Relaxed surfaces of Hf2B2Bi (P-6m2)

Miller indices refer to the conventional cell with roughly a = 3.3 Å, c = 8.6 Å. A slab's termination, or an adsorbate's site, needn't be the most stable one. Unless it was free, the lattice is the bulk crystal's, which may come from another functional.

A (0001) slab (4 B, 2 Bi and 4 Hf atoms), relaxed in r2SCAN with the first 4 atoms held:
10
Lattice="3.2936 0 0 -1.6468 2.8524 0 0 0 28.7338" pbc="T T F"
B 1.647 0.951 11.539
B 0 1.902 11.539
Hf 0 0 13.156
Bi 0 1.902 15.578
Bi 0 1.902 7.392
Hf 0 0 9.915
Hf 0 0 18.008
B 1.647 0.951 19.641
B 0 1.902 19.635
Hf 0 0 21.251

A (0001) slab (16 B, 8 Bi and 16 Hf atoms), relaxed in r2SCAN:
40
Lattice="6.5873 0 0 3.2936 5.7048 0 0 0 31.155" pbc="T T F"
Bi 6.502 1.862 7.511
Bi 3.203 3.766 7.513
Hf 4.855 2.813 9.889
Hf 8.143 2.813 9.891
Hf 6.499 5.667 9.854
Hf 9.793 5.67 9.891
B 1.567 0.908 11.501
B 4.844 0.908 11.499
B 3.206 1.854 11.495
B 6.499 1.864 11.503
B 3.206 3.765 11.506
B 6.499 3.775 11.499
B 4.861 4.72 11.496
B 8.137 4.721 11.495
Hf 4.854 2.814 13.136
Hf 8.145 2.814 13.137
Hf 6.499 5.667 13.12
Hf 9.792 5.668 13.137
Bi 1.558 0.913 15.567
Bi 4.85 0.913 15.566
Bi 3.205 3.765 15.565
Bi 6.497 3.766 15.566
Hf 4.85 2.815 18.011
Hf 8.143 2.816 17.994
Hf 6.498 5.666 17.996
Hf 9.789 5.667 17.994
B 1.557 0.913 19.625
B 4.85 0.923 19.632
B 3.212 1.868 19.636
B 6.488 1.869 19.637
B 3.212 3.76 19.631
B 6.489 3.761 19.632
B 4.851 4.707 19.636
B 8.143 4.717 19.629
Hf 8.144 2.817 21.241
Hf 6.499 5.666 21.243
Hf 9.788 5.666 21.241
Hf 4.849 2.815 21.277
Bi 1.553 0.914 23.619
Bi 8.147 4.714 23.621
